Relaxed surfaces of CeHfTh6O16 (F-43m)

Miller indices refer to the conventional cell with roughly a = 11.0 Å. A slab's termination, or an adsorbate's site, needn't be the most stable one. Unless it was free, the lattice is the bulk crystal's, which may come from another functional.

A (111) slab (2 Ce, 2 Hf, 32 O and 12 Th atoms), relaxed in r2SCAN with the first 16 atoms held:
48
Lattice="7.8524 0 0 -3.9262 6.8004 0 0 0 27.0684" pbc="T T F"
O 3.926 2.266 6.64
O -0.001 1.938 6.966
O -2.247 5.831 6.966
O 2.246 5.83 6.966
Th 3.926 0.053 7.582
Th 2.009 3.374 7.583
Th 5.844 3.373 7.583
Hf 3.926 6.799 7.615
O 0 4.533 8.158
O 2.196 1.268 8.482
O 5.656 1.268 8.482
O 3.926 4.265 8.481
O 0 0 9.641
O -1.825 3.48 10.03
O 1.825 3.48 10.03
O 0 6.641 10.03
Th 1.98 1.143 10.777
Th 5.872 1.143 10.777
Ce 0 4.534 10.765
Th 3.926 4.514 10.777
O 3.926 2.267 11.413
O 0 2.107 11.634
O -2.102 5.747 11.634
O 2.102 5.747 11.634
O 0 4.534 13.026
O 2.226 1.285 13.291
O 5.627 1.285 13.291
O 3.926 4.23 13.291
Th 0 2.285 14.001
Hf 3.926 2.267 13.969
Th -1.947 5.658 14.001
Th 1.947 5.658 14.001
O 0 0 14.643
O -1.825 3.481 14.858
O 1.825 3.481 14.858
O 0 6.641 14.857
O 3.926 2.267 16.051
O 0 2.133 16.388
O -2.078 5.734 16.388
O 2.079 5.735 16.388
Ce 0 0 17.14
Th 3.926 0.016 17.15
Th 1.976 3.393 17.15
Th 5.876 3.393 17.15
O 0.001 4.534 17.842
O 2.03 1.172 17.931
O 5.822 1.173 17.931
O 3.927 4.457 17.93

A (111) slab with H2O added as an adsorbate (2 Ce, 2 H, 2 Hf, 33 O and 12 Th atoms), relaxed in r2SCAN with the first 15 atoms held:
51
Lattice="7.8524 0 0 -3.9262 6.8004 0 0 0 27.0684" pbc="T T F"
O 2.038 1.177 6.641
O 5.814 1.178 6.641
O 3.927 4.446 6.64
O 0.001 4.535 6.729
Ce 0 0.001 7.43
Th 3.926 0.012 7.423
Th 1.974 3.394 7.423
Th 5.879 3.394 7.423
O 0 2.124 8.179
O -2.088 5.739 8.179
O 2.089 5.74 8.18
O 3.926 2.267 8.525
O -1.795 3.497 9.718
O 1.795 3.497 9.718
O 0 6.606 9.718
O 0 0.001 9.945
Th -0.006 2.288 10.573
Hf 3.913 2.261 10.611
Th -1.951 5.649 10.581
Th 1.943 5.652 10.577
O 2.213 1.278 11.285
O 5.612 1.282 11.272
O 3.914 4.211 11.281
O -0.008 4.525 11.569
O -0.014 2.129 12.945
O -2.113 5.728 12.938
O 2.074 5.722 12.956
O 3.926 2.264 13.158
Th 1.969 1.131 13.765
Th 5.856 1.134 13.784
Ce 0.009 4.509 13.835
Th 3.904 4.506 13.834
O 1.84 3.425 14.568
O -1.863 3.486 14.62
O -0.036 6.623 14.567
O 3.915 6.79 14.813
O 5.609 1.245 16.027
O 2.047 1.111 16.118
O 3.891 4.429 16.189
O 0.042 4.531 16.373
Hf -3.723 6.781 16.845
Th 3.907 0.016 16.985
Th 5.84 3.33 16.979
Th 1.941 3.259 17.093
O -0.04 1.903 17.51
O -2.164 5.781 17.662
O 2.319 6.15 17.79
O 3.914 2.176 17.854
H 2.25 5.574 18.587
O 1.571 4.111 19.173
H 1.54 3.822 20.085

A (111) slab with H2O added as an adsorbate (2 Ce, 2 H, 2 Hf, 33 O and 12 Th atoms), relaxed in r2SCAN with the first 15 atoms held:
51
Lattice="7.8524 0 0 -3.9262 6.8004 0 0 0 27.0684" pbc="T T F"
O 2.038 1.177 6.641
O 5.814 1.178 6.641
O 3.927 4.446 6.64
O 0.001 4.535 6.729
Ce 0 0.001 7.43
Th 3.926 0.012 7.423
Th 1.974 3.394 7.423
Th 5.879 3.394 7.423
O 0 2.124 8.179
O -2.088 5.739 8.179
O 2.089 5.74 8.18
O 3.926 2.267 8.525
O -1.795 3.497 9.718
O 1.795 3.497 9.718
O 0 6.606 9.718
O 3.924 6.798 9.944
Hf 3.905 2.248 10.609
Th -0.004 2.284 10.577
Th -1.95 5.653 10.579
Th 1.942 5.653 10.574
O 2.208 1.275 11.281
O 5.608 1.283 11.277
O 3.916 4.203 11.284
O -0.016 4.519 11.567
O -2.111 5.736 12.942
O 2.076 5.731 12.938
O -0.01 2.114 12.954
O 3.909 2.245 13.173
Th 1.956 1.13 13.818
Th 5.851 1.124 13.792
Ce -0.016 4.5 13.824
Th 3.912 4.499 13.791
O -1.848 3.465 14.583
O 1.823 3.478 14.575
O -0.041 6.591 14.603
O 3.892 6.775 14.852
O 5.59 1.252 16.046
O 2.117 1.235 16.116
O 3.933 4.33 16.111
O -0.018 4.465 16.446
Hf 3.914 6.67 16.904
Th 3.889 0.017 16.991
Th 5.831 3.321 16.996
Th 2.024 3.398 17.027
O -2.26 5.78 17.635
O 2.194 5.786 17.555
O -0.15 1.764 17.678
O 3.915 2.232 17.925
H 0.508 2.33 18.937
O 1.094 3.028 19.42
H 1.654 2.583 20.061

A (111) slab with H2O added as an adsorbate (2 Ce, 2 H, 2 Hf, 33 O and 12 Th atoms), relaxed in r2SCAN with the first 15 atoms held:
51
Lattice="7.8524 0 0 -3.9262 6.8004 0 0 0 27.0684" pbc="T T F"
O 2.038 1.177 6.641
O 5.814 1.178 6.641
O 3.927 4.446 6.64
O 0.001 4.535 6.729
Ce 0 0.001 7.43
Th 3.926 0.012 7.423
Th 1.974 3.394 7.423
Th 5.879 3.394 7.423
O 0 2.124 8.179
O -2.088 5.739 8.179
O 2.089 5.74 8.18
O 3.926 2.267 8.525
O -1.795 3.497 9.718
O 1.795 3.497 9.718
O 0 6.606 9.718
O 3.922 6.798 9.942
Th -0.008 2.284 10.575
Hf 3.905 2.253 10.611
Th -1.954 5.649 10.578
Th 1.941 5.651 10.576
O 2.206 1.272 11.279
O 5.607 1.283 11.277
O 3.914 4.205 11.282
O -0.016 4.52 11.567
O -0.018 2.111 12.948
O -2.117 5.729 12.943
O 2.071 5.722 12.948
O 3.907 2.251 13.165
Th 1.956 1.12 13.787
Th 5.848 1.127 13.792
Ce -0.014 4.507 13.827
Th 3.898 4.497 13.817
O 1.809 3.442 14.584
O -1.856 3.479 14.598
O -0.029 6.604 14.583
O 3.883 6.775 14.851
O 5.585 1.275 16.049
O 2.1 1.175 16.095
O 3.886 4.308 16.132
O 0.001 4.508 16.415
Hf -3.881 6.757 16.9
Th 3.903 0.021 16.992
Th 1.953 3.281 17.027
Th 5.822 3.349 16.984
O -0.045 1.886 17.557
O -2.25 5.785 17.632
O 2.254 5.947 17.669
O 3.865 2.202 17.918
H 1.886 5.178 18.903
O 1.427 4.367 19.358
H 1.75 4.249 20.252

A (111) slab with H2O added as an adsorbate (2 Ce, 2 H, 2 Hf, 33 O and 12 Th atoms), relaxed in r2SCAN with the first 16 atoms held:
51
Lattice="7.8524 0 0 -3.9262 6.8004 0 0 0 27.0684" pbc="T T F"
O 3.926 2.266 6.64
O -0.001 1.938 6.966
O -2.247 5.831 6.966
O 2.246 5.83 6.966
Th 3.926 0.053 7.582
Th 2.009 3.374 7.583
Th 5.844 3.373 7.583
Hf 3.926 6.799 7.615
O 0 4.533 8.158
O 2.196 1.268 8.482
O 5.656 1.268 8.482
O 3.926 4.265 8.481
O 0 0 9.641
O -1.825 3.48 10.03
O 1.825 3.48 10.03
O 0 6.641 10.03
Th 1.987 1.148 10.777
Th 5.878 1.148 10.779
Ce 0 4.534 10.764
Th 3.933 4.518 10.775
O 3.934 2.275 11.411
O 0.012 2.116 11.635
O -2.092 5.755 11.632
O 2.115 5.754 11.638
O 0.008 4.544 13.026
O 2.232 1.285 13.293
O 5.636 1.299 13.289
O 3.942 4.23 13.296
Th 0.026 2.3 14
Hf 3.935 2.269 13.977
Th -1.924 5.674 13.995
Th 1.974 5.664 14.006
O 0.021 0.018 14.638
O -1.797 3.492 14.856
O 1.836 3.498 14.854
O 0.035 6.672 14.854
O 3.935 2.3 16.065
O 0.038 2.148 16.399
O 2.117 5.733 16.407
O -2.054 5.759 16.362
Ce 0.045 0.012 17.145
Th 3.962 0.039 17.142
Th -1.936 3.415 17.141
Th 1.972 3.406 17.185
O 0.019 4.571 17.808
O 2.058 1.165 17.946
O 5.848 1.21 17.932
O 4.029 4.539 17.995
H 3.265 4.016 19.496
O 2.422 3.627 19.838
H 2.625 2.766 20.215

A (111) slab with H2O added as an adsorbate (2 Ce, 2 H, 2 Hf, 33 O and 12 Th atoms), relaxed in r2SCAN with the first 15 atoms held:
51
Lattice="7.8524 0 0 -3.9262 6.8004 0 0 0 27.0684" pbc="T T F"
O 2.038 1.177 6.641
O 5.814 1.178 6.641
O 3.927 4.446 6.64
O 0.001 4.535 6.729
Ce 0 0.001 7.43
Th 3.926 0.012 7.423
Th 1.974 3.394 7.423
Th 5.879 3.394 7.423
O 0 2.124 8.179
O -2.088 5.739 8.179
O 2.089 5.74 8.18
O 3.926 2.267 8.525
O -1.795 3.497 9.718
O 1.795 3.497 9.718
O 0 6.606 9.718
O 0.003 0.004 9.943
Th 0.001 2.292 10.572
Hf 3.934 2.278 10.613
Th -1.945 5.655 10.579
Th 1.948 5.656 10.577
O 2.236 1.294 11.284
O 5.628 1.286 11.27
O 3.923 4.232 11.277
O 0.007 4.539 11.569
O -0.001 2.14 12.941
O -2.099 5.741 12.936
O 2.089 5.735 12.962
O 3.948 2.281 13.149
Th 1.992 1.15 13.76
Th 5.876 1.151 13.783
Ce 0.034 4.532 13.835
Th 3.924 4.524 13.833
O 1.865 3.439 14.564
O -1.833 3.508 14.621
O -0.016 6.654 14.564
O 0.024 0.02 14.811
O 5.64 1.265 16.031
O 2.083 1.141 16.123
O 3.917 4.447 16.181
O 0.075 4.564 16.355
Hf 0.253 0.03 16.838
Th 3.942 0.046 16.983
Th 5.87 3.362 16.977
Th 1.971 3.299 17.087
O 0.003 1.949 17.499
O -2.12 5.817 17.652
O 2.385 6.183 17.797
O 3.958 2.222 17.858
H 2.295 5.63 18.603
O 1.504 4.171 19.149
H 1.352 3.855 20.04

A (111) slab (2 Ce, 2 Hf, 32 O and 12 Th atoms), relaxed in r2SCAN with the first 15 atoms held:
48
Lattice="7.8524 0 0 -3.9262 6.8004 0 0 0 27.0684" pbc="T T F"
O 2.038 1.177 6.641
O 5.814 1.178 6.641
O 3.927 4.446 6.64
O 0.001 4.535 6.729
Ce 0 0.001 7.43
Th 3.926 0.012 7.423
Th 1.974 3.394 7.423
Th 5.879 3.394 7.423
O 0 2.124 8.179
O -2.088 5.739 8.179
O 2.089 5.74 8.18
O 3.926 2.267 8.525
O -1.795 3.497 9.718
O 1.795 3.497 9.718
O 0 6.606 9.718
O 0 0 9.943
Th 0 2.288 10.576
Hf 3.926 2.267 10.61
Th -1.945 5.657 10.576
Th 1.946 5.657 10.576
O 2.232 1.289 11.281
O 5.621 1.289 11.28
O 3.926 4.223 11.28
O 0 4.534 11.566
O 0 2.119 12.947
O -2.091 5.741 12.947
O 2.092 5.741 12.946
O 3.927 2.267 13.174
Th 1.978 1.142 13.802
Th 5.874 1.142 13.802
Ce 0 4.534 13.823
Th 3.926 4.517 13.802
O -1.816 3.486 14.594
O 1.817 3.485 14.593
O 0 6.631 14.593
O 0 0 14.865
O 2.183 1.261 16.083
O 5.669 1.261 16.082
O 3.926 4.28 16.084
O 0.001 4.533 16.441
Hf -3.926 6.8 16.922
Th 3.926 0.052 16.994
Th 2.008 3.374 16.994
Th 5.844 3.374 16.994
O -0.001 1.929 17.596
O -2.254 5.835 17.596
O 2.255 5.836 17.597
O 3.927 2.267 17.924
